Relaxed point defects in HgIn2Se4 (Fd-3m)

Each is one defect in a periodic cell, named by the atoms that it adds and removes. Nearby atoms may have rearranged, and its site needn't be the most stable one. Unless it was free, the lattice is the bulk crystal's, which may come from another functional.

One Se vacancy (Hg8In16Se31, charge +2), relaxed in r2SCAN+rVV10:
55
Lattice="0 0 11.4122 0 -11.4122 0 11.4122 0 0" pbc="T T T"
Se 8.479 -11.303 0.108
Se 0.107 -2.929 0.102
Se 5.812 -8.679 0.172
Se 2.734 -5.599 0.179
Hg 0.964 -10.476 0.937
Hg 7.127 -4.322 1.381
Se 5.812 -11.24 2.734
Se 8.666 -8.676 2.736
Se 0.184 -5.605 2.731
Se 2.741 -2.74 2.742
In 11.366 -2.861 2.845
In 8.545 -0.05 2.844
In 6.073 -8.533 2.878
Se 5.53 -5.882 2.931
In 2.888 -5.327 2.883
Se 8.624 -2.787 2.956
Se 11.267 -0.133 2.995
Hg 10.052 -7.02 4.387
Hg 4.364 -1.337 4.402
Se 5.528 -8.482 5.53
Se 2.934 -5.883 5.525
Se 11.299 -2.746 5.585
Se 8.672 -0.119 5.578
In 5.682 -5.733 5.684
In 8.56 -2.859 5.697
Se 2.733 -11.23 5.81
Se 0.18 -8.68 5.806
Se 8.415 -5.597 5.816
Se 5.817 -2.999 5.804
In 11.399 -0.019 5.785
In 2.882 -8.524 6.078
Hg 7.132 -10.029 7.09
Hg 1.409 -4.321 7.088
Se 5.818 -5.605 8.415
Se 8.438 -2.983 8.427
Se 0.108 -11.306 8.481
In 2.853 -0.048 8.544
In 11.367 -8.565 8.55
Se 8.624 -8.454 8.625
In 8.562 -5.712 8.555
In 5.701 -2.855 8.552
Se 2.957 -2.789 8.617
Se 2.742 -8.665 8.666
Se 11.302 -5.824 8.666
Se 5.589 -0.111 8.662
Hg 9.919 -1.454 9.955
Hg 4.368 -7.01 10.078
Se 11.269 -8.416 11.279
Se 8.672 -5.832 11.293
Se 5.588 -2.75 11.297
Se 3.011 -0.149 11.261
In 8.546 -8.567 11.362
In 11.4 -5.626 11.392
In 2.85 -2.865 11.356
In 5.781 -0.019 11.396

One In vacancy (Hg8In15Se32, charge -3), relaxed in r2SCAN+rVV10:
55
Lattice="0 0 11.4122 0 -11.4122 0 11.4122 0 0" pbc="T T T"
In 8.542 -8.544 -0.001
In 5.706 -0.004 -0.001
Se 8.454 -11.302 0.108
Se 0.1 -2.954 0.08
Se 5.812 -8.665 0.173
Se 2.733 -5.602 0.162
Hg 6.948 -4.498 1.326
Hg 1.554 -9.925 1.481
Se 5.813 -11.238 2.746
Se 0.154 -5.59 2.74
Se 8.542 -8.635 2.773
Se 2.763 -2.853 2.757
In 11.41 -2.843 2.841
In 8.546 -11.408 2.866
In 2.934 -5.593 2.941
Se 8.649 -2.76 2.852
Se 11.31 -0.082 2.948
Se 3.005 -8.392 3.018
In 5.808 -8.434 2.973
Se 5.62 -5.74 3.109
Hg 10.048 -6.923 4.491
Hg 4.468 -1.33 4.493
Se 3.14 -5.781 5.623
In 8.48 -2.945 5.595
Se 11.257 -2.742 5.589
Se 8.681 -0.165 5.599
In 0.003 -11.41 5.7
Se 5.622 -8.303 5.668
Se 5.794 -3.11 5.737
Se 2.736 -11.244 5.809
Se 0.159 -8.668 5.82
In 2.938 -8.462 5.818
Se 8.274 -5.627 5.776
Hg 6.945 -10.088 6.911
Hg 1.365 -4.496 6.918
Se 5.789 -5.67 8.296
In 5.6 -2.976 8.43
Se 8.406 -3.02 8.392
Se 0.104 -11.327 8.454
In 8.475 -5.819 8.457
In 2.869 0.001 8.542
Se 2.763 -8.65 8.557
In 0 -8.567 8.568
Se 8.649 -8.559 8.649
Se 2.868 -2.775 8.633
Se 11.252 -5.82 8.667
Se 5.6 -0.175 8.662
Hg 9.861 -1.483 9.921
Hg 4.479 -6.91 10.088
Se 8.679 -5.811 11.24
Se 5.597 -2.75 11.233
Se 11.306 -8.459 11.327
Se 2.958 -0.112 11.3
In 11.411 -5.705 11.41
In 2.865 -2.87 11.406

One In vacancy (Hg8In15Se32, charge -2, atomic moments summing to 0.7 μB), relaxed in r2SCAN+rVV10:
55
Lattice="0 0 11.4122 0 -11.4122 0 11.4122 0 0" pbc="T T T"
In 5.707 -0.004 0
Se 8.456 -11.307 0.103
Se 0.096 -2.961 0.078
Se 5.819 -8.663 0.168
Se 2.735 -5.601 0.158
Hg 6.96 -4.478 1.332
Hg 1.556 -9.918 1.488
Se 5.819 -11.242 2.75
Se 8.544 -8.644 2.765
Se 0.161 -5.59 2.757
Se 2.759 -2.857 2.759
In -0.001 -2.841 2.839
In 2.944 -5.586 2.924
Se 8.652 -2.763 2.856
In 8.553 -0.001 2.86
Se 3.015 -8.375 3.034
In 5.811 -8.444 2.958
Se 11.315 -0.079 2.957
Se 5.64 -5.735 3.12
Hg 10.022 -6.948 4.466
Hg 4.452 -1.335 4.473
Se 3.163 -5.769 5.634
In 8.469 -2.929 5.585
Se 11.25 -2.761 5.589
Se 8.677 -0.161 5.598
In 0.004 -11.411 5.701
Se 5.644 -8.304 5.661
Se 5.771 -3.123 5.732
Se 2.74 -11.247 5.81
Se 0.168 -8.65 5.819
In 2.95 -8.479 5.826
Se 8.249 -5.639 5.766
Hg 6.957 -10.084 6.933
Hg 1.392 -4.469 6.945
Se 5.769 -5.664 8.299
Se 0.098 -11.329 8.447
In 5.6 -2.961 8.44
Se 8.397 -3.037 8.373
In 2.86 -11.406 8.548
In 8.462 -5.828 8.475
In 0.001 -8.569 8.568
Se 2.761 -8.647 8.553
Se 8.653 -8.555 8.646
Se 11.244 -5.82 8.646
Se 2.868 -2.765 8.642
Se 5.593 -0.17 8.661
Hg 9.858 -1.49 9.915
Hg 4.463 -6.931 10.086
Se 8.674 -5.813 11.244
Se 5.593 -2.752 11.238
Se 11.312 -8.451 11.329
Se 2.958 -0.107 11.304
In 8.552 -8.551 11.406
In 11.409 -5.704 11.407
In 2.859 -2.864 11.411

One interstitial Se atom (Hg8In16Se33, charge -2), relaxed in r2SCAN+rVV10:
57
Lattice="0 0 11.4122 0 -11.4122 0 11.4122 0 0" pbc="T T T"
Se 8.558 -11.402 0.007
Se 5.929 -8.728 0.044
Se 0.185 -3.046 0.135
In 2.964 -2.82 0.147
Hg 1.301 -9.974 1.431
Hg 7.198 -4.403 1.372
Se 8.566 -8.758 2.634
Se 0.124 -5.778 2.586
Se 5.929 -11.352 2.686
In 2.878 -5.876 2.675
Se 3.099 -8.605 2.796
In 5.856 -8.604 2.785
Se 2.782 -3.079 2.788
In 11.399 -3.055 2.807
In 8.663 -0.078 2.762
Se 5.624 -5.893 2.884
Se 8.663 -2.824 2.862
Se 11.375 -0.26 2.886
Hg 4.385 -1.482 4.181
Hg 10.006 -7.157 4.269
Se 2.884 -6.059 5.362
In 2.907 -8.761 5.521
Se 5.641 -8.534 5.504
Se 11.226 -2.876 5.476
Se 8.685 -0.17 5.505
Se 0.142 -8.833 5.626
In 5.583 -5.777 5.641
In 8.534 -2.933 5.589
In 0.021 -0.172 5.625
Se 8.384 -5.696 5.71
Se 5.828 -3.03 5.782
Se 2.798 -0.029 5.782
Hg 7.195 -10.046 7.023
Se 2.758 -4.259 7.149
Hg 0.354 -3.198 8.21
In 0.003 -8.596 8.344
Se 2.795 -8.625 8.328
Se 0.189 -11.269 8.366
Se 5.831 -5.629 8.385
Se 8.424 -3.03 8.375
Se 11.233 -5.929 8.536
In 8.541 -5.805 8.47
In 2.968 -11.258 8.606
Se 8.675 -8.537 8.568
In 5.797 -2.852 8.564
Se 5.701 -0.085 8.641
Se 3.162 -2.535 8.871
Hg 4.371 -7.212 9.942
Hg 10.089 -1.518 9.888
Se 11.376 -8.525 11.142
Se 8.68 -5.906 11.232
In 0.014 -5.791 11.243
In 8.66 -8.652 11.304
Se 5.699 -2.78 11.328
Se 2.788 -5.63 11.393
Se 3.046 -0.062 11.361
In 5.784 -0.043 11.38

One interstitial Se atom (Hg8In16Se33, charge -1, atomic moments summing to 0.7 μB), loosely relaxed in r2SCAN+rVV10:
57
Lattice="0 0 11.4122 0 -11.4122 0 11.4122 0 0" pbc="T T T"
Se 5.902 -8.716 0.041
Se 0.197 -3.04 0.018
Se 8.507 -11.347 0.061
In 2.996 -2.826 0.134
Hg 1.335 -10.006 1.403
Hg 7.199 -4.41 1.382
Se 0.12 -5.746 2.568
Se 5.9 -11.363 2.697
Se 8.541 -8.739 2.666
In 2.868 -5.862 2.686
In 11.402 -3.016 2.736
Se 3.056 -8.592 2.816
In 5.813 -8.618 2.781
Se 2.775 -3.062 2.77
Se 8.673 -2.817 2.844
In 8.638 -0.062 2.799
Se 5.615 -5.897 2.871
Se 11.361 -0.245 2.869
Hg 4.358 -1.463 4.231
Hg 10.02 -7.149 4.269
Se 2.887 -6.033 5.381
Se 11.242 -2.885 5.431
In 2.88 -8.728 5.548
Se 5.622 -8.537 5.506
Se 8.686 -0.181 5.52
In 5.615 -5.793 5.615
In 8.553 -2.935 5.566
In 0.019 -0.187 5.608
Se 0.126 -8.842 5.661
Se 8.393 -5.693 5.713
Se 5.84 -3.038 5.782
Se 2.783 -0.016 5.792
Hg 7.191 -10.03 7.006
Se 2.721 -4.231 7.194
Hg 0.35 -3.252 8.154
Se 2.78 -8.641 8.347
Se 0.197 -11.39 8.37
In 11.406 -8.671 8.389
Se 5.843 -5.629 8.37
Se 8.538 -3.039 8.369
Se 11.248 -5.976 8.519
In 8.558 -5.842 8.467
In 2.996 -11.277 8.585
Se 8.677 -8.565 8.587
In 5.884 -2.844 8.569
Se 5.731 -0.088 8.637
Se 3.244 -2.542 8.871
Hg 4.355 -7.176 9.948
Hg 10.005 -1.431 9.976
Se 11.363 -8.541 11.161
Se 8.684 -5.891 11.223
In 0.016 -5.803 11.221
In 8.639 -8.611 11.341
Se 5.733 -2.777 11.325
Se 3.043 -0.073 11.338
Se 2.778 -5.619 11.396
In 5.761 -0.034 11.383

One interstitial Hg atom (Hg9In16Se32, charge +2), loosely relaxed in r2SCAN+rVV10:
57
Lattice="0 0 11.4122 0 -11.4122 0 11.4122 0 0" pbc="T T T"
In 8.552 -8.561 0.006
In 5.705 -0.009 0.026
Se 8.449 -11.303 0.124
In 11.341 -5.75 0.119
In 2.907 -2.8 0.108
Se 2.707 -5.563 0.163
Se 0.162 -3.016 0.161
Hg 4.587 -7.338 0.927
Hg 1.431 -10 1.474
Hg 7.154 -4.274 1.49
Se 5.796 -11.27 2.769
Se 8.378 -8.656 2.755
Se 0.093 -5.607 2.838
Se 2.754 -2.964 2.829
In 8.568 -0.011 2.827
In 11.405 -2.841 2.873
Se 8.67 -2.739 3.003
Se 11.303 -0.102 2.996
Se 2.995 -8.433 3.062
Se 5.587 -5.833 3.066
In 2.763 -5.633 3.188
In 5.806 -8.701 3.452
Hg 9.908 -7.149 4.352
Hg 4.262 -1.385 4.376
Se 11.298 -2.723 5.612
Se 8.681 -0.114 5.575
In 0.001 -11.398 5.726
In 8.568 -2.844 5.738
Se 0.093 -8.663 5.834
Se 2.969 -5.814 5.829
Se 5.826 -2.955 5.827
Se 2.735 -11.284 5.881
In 2.803 -8.549 5.889
In 5.716 -5.667 5.893
Se 8.442 -5.58 5.878
Se 5.563 -8.413 6.002
Hg 1.319 -4.199 7.193
Hg 7.301 -10.17 7.28
Se 0.076 -11.345 8.477
Se 8.488 -2.937 8.479
Se 2.635 -8.744 8.564
In 11.355 -8.606 8.602
In 8.718 -5.632 8.606
Se 5.894 -5.493 8.569
In 5.741 -2.801 8.585
In 2.771 -0.162 8.606
Se 8.702 -8.404 8.669
Se 5.545 -0.146 8.678
Se 11.371 -5.842 8.767
Se 2.98 -2.815 8.755
Hg 3.77 -6.627 9.374
Hg 10.014 -1.461 10.113
Se 5.918 -8.788 10.821
Se 11.279 -8.462 11.387
Se 8.639 -5.823 11.351
Se 5.615 -2.732 11.377
Se 2.967 -0.096 11.354

One interstitial In atom (Hg8In17Se32, charge +3), relaxed in r2SCAN+rVV10:
57
Lattice="0 0 11.4122 0 -11.4122 0 11.4122 0 0" pbc="T T T"
In 2.905 -2.697 0.018
Se 8.441 -11.268 0.09
Se 5.836 -8.532 0.092
Se 2.823 -5.562 0.101
Se 0.147 -2.929 0.12
Hg 1.391 -10.03 1.419
Hg 8.027 -4.822 2.251
Se 5.802 -11.291 2.68
Se 8.437 -8.58 2.699
Se 5.602 -5.805 2.71
Se 11.406 -5.555 2.659
Se 2.77 -2.975 2.719
In 8.533 -11.249 2.836
In 2.674 -5.699 2.845
In 5.701 -8.567 2.856
Se 2.964 -8.396 2.864
In 0.05 -2.79 2.888
Se 11.263 -0.058 2.955
Se 8.743 -2.601 3.094
Hg 10.007 -7.119 4.347
Hg 4.292 -1.422 4.304
In 2.852 -8.556 5.537
Se 2.936 -5.798 5.544
Se 5.583 -8.367 5.579
Se 11.334 -2.729 5.628
Se 8.647 -0.053 5.573
In 5.622 -5.66 5.706
Se 8.359 -5.557 5.727
In 11.397 -0.001 5.699
Se 2.732 -11.285 5.753
Se 0.12 -8.669 5.767
Se 5.82 -2.981 5.835
In 8.6 -2.781 5.799
Hg 7.116 -9.998 7.12
Hg 1.448 -4.265 7.149
Se 2.634 -8.766 8.285
Se 0.047 -11.307 8.428
In 8.485 -5.71 8.408
In 11.326 -8.563 8.497
Se 8.425 -2.989 8.486
In 2.778 -0.069 8.487
Se 11.234 -5.804 8.621
Se 5.729 -5.629 8.623
In 5.692 -2.848 8.604
Se 8.613 -8.406 8.674
Se 2.961 -2.757 8.703
Se 5.552 -0.095 8.667
Hg 9.981 -1.438 9.996
Hg 3.672 -7.727 10.277
Se 11.389 -8.359 11.254
Se 8.537 -5.829 11.297
In 0.007 -5.615 11.304
Se 2.998 -0.013 11.257
In 5.72 -11.289 11.353
In 8.721 -8.573 11.404
In 5.739 -5.494 11.359
Se 5.655 -2.83 11.364

One interstitial In atom (Hg8In17Se32, charge +1), relaxed in r2SCAN+rVV10:
57
Lattice="0 0 11.4122 0 -11.4122 0 11.4122 0 0" pbc="T T T"
Se 5.796 -8.759 0.027
Se 8.41 -11.407 0.076
Se 2.732 -5.625 0.071
Se 0.065 -3.012 0.095
Hg 1.406 -9.983 1.419
Hg 7.8 -4.617 1.556
Se 5.793 -11.305 2.702
In 5.619 -8.571 2.747
Se 8.396 -8.614 2.678
Se 0.026 -5.596 2.684
In 5.533 -2.902 2.736
In 8.562 -11.28 2.824
In 2.744 -5.698 2.811
Se 2.711 -2.928 2.768
In 11.384 -2.843 2.838
Se 2.898 -8.437 2.945
Se 5.593 -5.829 2.888
Se 11.252 -0.097 2.944
Se 8.642 -2.696 3.012
Hg 10.04 -7.209 4.221
Hg 4.572 -0.886 4.844
Se 5.539 -8.544 5.521
Se 2.924 -5.799 5.546
Se 11.267 -2.749 5.588
Se 8.533 -0.117 5.567
In 2.793 -8.512 5.702
In 5.67 -5.857 5.65
Se 8.407 -5.622 5.68
In 11.22 -0.008 5.693
Se 0.057 -8.696 5.812
Se 5.806 -3.007 5.797
In 8.572 -2.866 5.792
Se 2.564 -11.231 5.867
Hg 1.403 -4.268 7.133
Hg 7.058 -9.925 7.192
Se 0.046 -11.306 8.419
Se 2.722 -8.671 8.437
Se 5.791 -5.674 8.363
In 8.542 -5.744 8.362
Se 8.406 -3.008 8.462
In 5.632 -2.947 8.542
In 0.008 -8.569 8.551
Se 8.675 -8.473 8.617
Se 11.271 -5.84 8.602
Se 5.539 -0.175 8.566
In 2.783 0 8.589
Se 2.905 -2.752 8.66
Hg 10.029 -1.499 9.934
Hg 4.279 -7.163 9.967
Se 8.683 -5.988 11.109
In 8.549 -8.711 11.347
Se 11.281 -8.499 11.271
In 0.01 -5.759 11.338
Se 5.605 -2.841 11.286
Se 2.924 -0.14 11.303
In 5.672 -0.082 11.256
In 2.809 -2.88 11.404

One interstitial In atom (Hg8In17Se32, charge +2, atomic moments summing to 0.7 μB), loosely relaxed in r2SCAN+rVV10:
57
Lattice="0 0 11.4122 0 -11.4122 0 11.4122 0 0" pbc="T T T"
Se 5.793 -8.751 0.046
In 2.827 -2.88 0.006
Se 8.394 -11.395 0.089
Se 2.732 -5.61 0.087
Se 0.077 -3.006 0.113
Hg 1.437 -10.004 1.397
Hg 7.781 -4.644 1.503
Se 5.794 -11.394 2.704
Se 8.377 -8.608 2.685
Se 0.029 -5.578 2.689
In 5.545 -2.908 2.742
In 8.567 -11.28 2.815
In 5.62 -8.591 2.752
In 2.75 -5.69 2.808
Se 2.79 -2.919 2.783
In 11.358 -2.844 2.838
Se 2.916 -8.433 2.943
Se 5.593 -5.758 2.888
Se 11.262 -0.113 2.941
Se 8.558 -2.703 2.999
Hg 10.012 -7.172 4.256
Hg 4.497 -0.883 4.847
Se 5.543 -8.55 5.508
Se 2.94 -5.799 5.533
Se 8.535 -0.139 5.542
Se 11.275 -2.757 5.573
In 2.79 -8.503 5.705
In 5.665 -5.862 5.66
Se 8.389 -5.608 5.686
Se 5.802 -3.009 5.706
In 11.207 -0.009 5.698
Se 0.052 -8.692 5.803
In 8.574 -2.872 5.781
Se 2.537 -11.208 5.892
Hg 1.439 -4.293 7.114
Hg 7.102 -9.965 7.154
Se 0.037 -11.319 8.426
Se 2.732 -8.665 8.443
Se 5.788 -5.653 8.375
In 8.547 -5.743 8.358
Se 8.39 -3 8.465
In 5.64 -2.94 8.516
In 2.777 -11.409 8.598
In 0.006 -8.569 8.552
Se 8.664 -8.477 8.612
Se 11.28 -5.831 8.596
Se 5.541 -0.188 8.562
Se 2.931 -2.755 8.668
Hg 4.254 -7.142 9.993
Hg 10.002 -1.468 9.976
Se 8.713 -6.002 11.086
In 8.553 -8.708 11.345
Se 11.288 -8.504 11.283
In 0.017 -5.76 11.337
Se 2.942 -0.152 11.303
In 5.668 -0.074 11.256
Se 5.622 -2.837 11.365

Se in place of one Hg atom (Hg7In16Se33, charge +2), loosely relaxed in r2SCAN+rVV10:
56
Lattice="0 0 11.4122 0 -11.4122 0 11.4122 0 0" pbc="T T T"
In 5.802 -11.374 0.038
In 2.812 -2.948 0.036
Se 2.783 -11.339 0.071
Se 8.505 -11.299 0.109
Se 5.831 -8.662 0.121
Se 2.743 -5.65 0.108
Se 0.102 -2.979 0.116
Se 1.416 -9.963 1.447
Hg 7.132 -4.278 1.419
Se 5.832 -11.289 2.749
Se 8.557 -8.695 2.712
Se 0.139 -5.701 2.714
Se 2.735 -2.973 2.746
In 2.878 -5.689 2.842
In 8.55 -0.022 2.844
Se 3.062 -8.507 2.901
In 5.867 -8.544 2.867
In 11.4 -3.01 2.86
Se 11.362 -0.206 2.902
Se 5.601 -5.823 2.969
Se 8.679 -2.747 2.969
Hg 4.298 -1.437 4.283
Hg 9.915 -7.06 4.351
Se 5.601 -8.44 5.587
Se 2.944 -5.828 5.58
Se 11.298 -2.746 5.581
Se 8.682 -0.095 5.583
Se 0.139 -8.696 5.709
In 2.876 -8.566 5.715
In 5.675 -5.683 5.727
In 8.54 -2.825 5.726
In 0.008 -0.021 5.713
Se 2.744 -11.301 5.758
Se 8.417 -5.563 5.845
Se 5.799 -2.946 5.845
Hg 7.132 -9.99 7.131
Hg 1.429 -4.276 7.134
Se 0.106 -11.293 8.432
Se 2.736 -8.662 8.435
In 11.402 -8.55 8.401
In 2.819 -11.372 8.458
Se 5.8 -5.566 8.464
Se 8.426 -2.946 8.464
In 8.541 -5.685 8.582
In 5.675 -2.817 8.596
Se 8.68 -8.442 8.661
Se 11.299 -5.829 8.664
Se 2.921 -2.665 8.743
Se 5.524 -0.066 8.743
Hg 4.296 -7.127 9.973
Hg 9.982 -1.434 9.972
Se 11.36 -8.508 11.203
Se 8.681 -5.827 11.314
Se 5.52 -2.667 11.345
In 8.547 -8.564 11.385
In 0.007 -5.7 11.39

Se in place of one Hg atom (Hg7In16Se33, charge +1, atomic moments summing to 0.7 μB), relaxed in r2SCAN+rVV10:
56
Lattice="0 0 11.4122 0 -11.4122 0 11.4122 0 0" pbc="T T T"
In 5.738 -11.387 0.012
In 2.813 -2.864 0.022
Se 8.46 -11.311 0.085
Se 5.879 -8.667 0.115
Se 2.745 -5.592 0.084
Se 0.097 -3.018 0.114
Hg 7.146 -4.298 1.405
Se 1.727 -10.22 1.757
Se 5.798 -11.28 2.741
Se 8.563 -8.686 2.725
Se 0.131 -5.688 2.716
Se 2.718 -2.915 2.745
In 2.874 -5.605 2.814
In 8.5 -0.021 2.825
In 5.886 -8.525 2.868
Se 3.107 -8.417 2.86
In 11.362 -3.002 2.863
Se 11.259 -0.24 2.886
Se 5.594 -5.801 2.967
Se 8.639 -2.754 2.972
Hg 4.321 -1.435 4.315
Hg 9.954 -7.075 4.379
Se 5.595 -8.445 5.588
Se 2.932 -5.801 5.562
Se 11.294 -2.755 5.593
Se 8.642 -0.098 5.578
Se 2.718 -11.275 5.707
In 2.864 -8.536 5.685
In 5.659 -5.698 5.733
In 8.55 -2.83 5.739
In 11.377 -0.019 5.669
Se 0.132 -8.694 5.764
Se 8.405 -5.567 5.826
Se 5.799 -2.959 5.849
Hg 7.135 -9.973 7.141
Hg 1.414 -4.279 7.148
In 2.815 -11.351 8.404
Se 0.094 -11.308 8.412
Se 2.753 -8.638 8.423
In 11.408 -8.557 8.525
Se 5.775 -5.578 8.465
Se 8.424 -2.933 8.469
Se 8.661 -8.43 8.638
Se 11.281 -5.811 8.635
In 8.524 -5.676 8.564
In 5.668 -2.832 8.6
Se 2.917 -2.653 8.71
Se 5.522 -0.075 8.702
Hg 4.302 -7.151 10.047
Hg 10.009 -1.433 10.012
Se 11.339 -8.486 11.238
Se 8.66 -5.813 11.288
Se 5.539 -2.695 11.338
Se 2.867 -11.391 11.382
In 8.635 -8.57 11.372
In 0.001 -5.779 11.368

Hg in place of one Se atom (Hg9In16Se31, charge +2), relaxed in r2SCAN+rVV10:
56
Lattice="0 0 11.4122 0 -11.4122 0 11.4122 0 0" pbc="T T T"
Se 8.479 -11.295 0.093
Se 5.818 -8.668 0.133
Se 0.116 -2.923 0.087
Se 2.743 -5.593 0.154
Hg 1.063 -10.392 1.003
Hg 7.159 -4.291 1.373
Se 5.815 -11.238 2.713
Se 8.651 -8.661 2.717
Hg 2.727 -8.614 2.748
Se 0.182 -5.592 2.717
Se 2.754 -2.75 2.719
In 6.04 -8.526 2.839
In 11.39 -2.849 2.83
In 8.548 -0.019 2.832
Se 5.552 -5.856 2.906
In 2.892 -5.35 2.866
Se 8.645 -2.757 2.943
Se 11.277 -0.114 2.98
Hg 10.048 -7.018 4.36
Hg 4.374 -1.336 4.377
Se 5.546 -8.469 5.512
Se 2.957 -5.851 5.524
Se 11.309 -2.733 5.57
Se 8.673 -0.105 5.566
In 5.705 -5.722 5.66
In 8.568 -2.846 5.685
Se 2.741 -11.224 5.777
Se 0.177 -8.666 5.788
Se 8.431 -5.586 5.8
Se 5.828 -2.987 5.782
In 11.402 -0.005 5.762
In 2.882 -8.509 6.013
Hg 7.142 -10 7.079
Hg 1.406 -4.311 7.073
Se 5.828 -5.603 8.396
Se 8.452 -2.973 8.416
Se 0.124 -11.296 8.457
In 11.399 -8.555 8.538
In 8.568 -5.704 8.545
In 5.711 -2.855 8.533
In 2.869 -0.039 8.509
Se 2.759 -8.66 8.616
Se 8.65 -8.447 8.619
Se 2.968 -2.778 8.601
Se 5.603 -0.108 8.635
Se 11.312 -5.815 8.652
Hg 9.936 -1.434 9.941
Hg 4.359 -7.004 10.043
Se 3.019 -0.137 11.231
In 8.553 -8.565 11.348
Se 11.285 -8.406 11.267
Se 8.677 -5.825 11.279
In 2.856 -2.853 11.339
Se 5.595 -2.744 11.277
In 11.405 -5.622 11.377
In 5.776 -0.012 11.372

Hg in place of one In atom (Hg9In15Se32, charge -1), relaxed in r2SCAN+rVV10:
56
Lattice="0 0 11.4122 0 -11.4122 0 11.4122 0 0" pbc="T T T"
Se 8.448 -11.292 0.111
Se 5.817 -8.685 0.108
Se 2.724 -5.587 0.113
Se 0.111 -2.957 0.1
Hg 1.448 -9.999 1.408
Hg 7.114 -4.339 1.393
Se 5.815 -11.298 2.725
Se 8.472 -8.661 2.744
Se 0.111 -5.595 2.722
Se 2.751 -2.938 2.744
In 8.553 -11.409 2.85
In 11.41 -2.852 2.846
In 5.713 -8.548 2.856
Se 5.572 -5.829 2.904
In 2.858 -5.693 2.853
Se 8.658 -2.747 2.932
Se 2.951 -8.451 2.953
Se 11.297 -0.105 2.951
Hg 9.986 -7.083 4.326
Hg 4.296 -1.392 4.332
Se 5.573 -8.521 5.579
Se 2.9 -5.84 5.57
Se 11.292 -2.733 5.589
Se 8.683 -0.119 5.583
In 2.858 -8.556 5.711
Hg 5.685 -5.718 5.727
In 8.547 -2.862 5.684
In 11.407 -0.003 5.7
Se 2.721 -11.296 5.818
Se 0.112 -8.687 5.812
Se 8.488 -5.576 5.829
Se 5.831 -2.903 5.826
Hg 7.123 -10.021 7.083
Hg 1.427 -4.315 7.087
Se 0.11 -11.304 8.448
Se 8.461 -2.957 8.444
Se 2.751 -8.663 8.464
In 8.553 -5.714 8.543
Se 5.834 -5.579 8.521
In 5.701 -2.855 8.547
In 2.855 -11.41 8.552
In 0 -8.56 8.556
Se 8.659 -8.469 8.66
Se 11.296 -5.815 8.675
Se 2.941 -2.746 8.661
Se 5.594 -0.109 8.68
Hg 4.292 -7.085 10.024
Hg 9.958 -1.41 9.996
Se 11.299 -8.453 11.301
Se 8.685 -5.819 11.286
Se 5.595 -2.731 11.297
Se 2.96 -0.115 11.292
In 8.555 -8.552 11.408
In 11.409 -5.705 11.405
In 2.857 -2.852 11.41
In 5.705 -0.004 11.411

In in place of one Se atom (Hg8In17Se31, charge +1), loosely relaxed in r2SCAN+rVV10:
56
Lattice="0 0 11.4122 0 -11.4122 0 11.4122 0 0" pbc="T T T"
Se 8.374 -11.366 0.043
Se 5.799 -8.698 0.139
Se 0.083 -3.117 0.079
Se 2.732 -5.662 0.255
Hg 7.145 -4.275 1.304
Hg 1.873 -9.939 1.471
Se 5.799 -11.269 2.712
Se 8.639 -8.745 2.665
Se 0.16 -5.737 2.739
In 6.04 -8.564 2.842
In 11.337 -2.874 2.786
Se 2.725 -2.811 2.757
Se 11.269 -0.191 2.8
In 8.561 -0.125 2.763
Se 5.67 -5.877 2.967
In 3.043 -5.373 2.996
Se 8.616 -2.84 2.971
In 1.869 -8.068 3.328
Hg 9.793 -7.053 4.342
Hg 4.347 -1.328 4.405
Se 5.662 -8.442 5.529
Se 11.313 -2.756 5.524
Se 8.675 -0.087 5.511
In 11.409 -0.007 5.492
Se 2.737 -11.151 5.747
Se 0.172 -8.662 5.66
Se 3.021 -5.691 5.723
In 5.758 -5.686 5.721
Se 5.851 -2.951 5.814
In 8.595 -2.778 5.758
Se 8.451 -5.518 5.891
In 3.039 -8.415 6.049
Hg 7.139 -10.103 7.127
Hg 1.354 -4.227 7.179
Se 0.085 -11.325 8.288
In 11.336 -8.62 8.535
Se 5.852 -5.595 8.457
Se 8.461 -2.927 8.484
In 2.8 -0.032 8.493
Se 2.724 -8.654 8.609
Se 8.614 -8.441 8.565
Se 11.312 -5.884 8.649
In 8.592 -5.654 8.631
In 5.707 -2.853 8.556
Se 5.539 -0.112 8.635
Se 2.958 -2.751 8.659
Hg 10.089 -1.381 10.021
Hg 4.349 -6.998 10.085
Se 11.269 -8.609 11.219
Se 2.913 -0.205 11.206
In 8.562 -8.647 11.282
Se 8.67 -5.897 11.32
Se 5.538 -2.775 11.297
In 11.404 -5.914 11.396
In 2.798 -2.918 11.379
In 5.622 -0.027 11.383

In in place of one Se atom (Hg8In17Se31, charge +3), relaxed in r2SCAN+rVV10:
56
Lattice="0 0 11.4122 0 -11.4122 0 11.4122 0 0" pbc="T T T"
Se 8.519 -11.277 0.132
Se 0.145 -2.893 0.118
Se 5.84 -8.666 0.179
Se 2.752 -5.599 0.196
Hg 0.594 -10.992 0.415
Hg 7.166 -4.286 1.413
Se 5.843 -11.231 2.741
In 1.344 -8.669 2.734
Se 0.212 -5.625 2.743
Se 2.769 -2.715 2.742
Se 8.679 -8.648 2.76
In 6.072 -8.523 2.884
Se 5.572 -5.86 2.94
In 2.944 -5.295 2.891
In 0.014 -2.814 2.864
In 8.575 -0.02 2.875
Se 11.317 -0.029 2.949
Se 8.693 -2.75 2.962
Hg 10 -6.971 4.438
Hg 4.401 -1.31 4.411
Se 5.573 -8.468 5.545
Se 2.959 -5.884 5.525
Se 11.337 -2.729 5.587
Se 8.719 -0.085 5.599
In 5.699 -5.714 5.695
In 8.586 -2.818 5.697
Se 2.751 -11.214 5.811
Se 0.212 -8.665 5.785
Se 5.846 -2.981 5.806
In 0.012 -0.02 5.82
Se 8.424 -5.55 5.857
In 2.944 -8.52 6.109
Hg 7.168 -9.993 7.124
Hg 1.454 -4.323 7.085
Se 5.847 -5.6 8.429
Se 8.469 -2.984 8.427
Se 0.147 -11.289 8.514
In 0.011 -8.546 8.597
In 8.587 -5.715 8.587
In 5.727 -2.853 8.551
Se 2.993 -2.796 8.614
In 2.913 -0.057 8.552
Se 2.767 -8.668 8.692
Se 8.69 -8.449 8.66
Se 11.339 -5.821 8.679
Se 5.64 -0.103 8.674
Hg 9.89 -1.457 9.949
Hg 4.399 -6.995 10.092
Se 8.718 -5.809 11.322
Se 5.639 -2.736 11.302
Se 3.037 -0.155 11.253
In 8.573 -8.532 11.392
Se 11.316 -8.459 11.381
In 0.012 -5.584 11.386
In 2.911 -2.859 11.35
In 5.836 -0.004 11.404
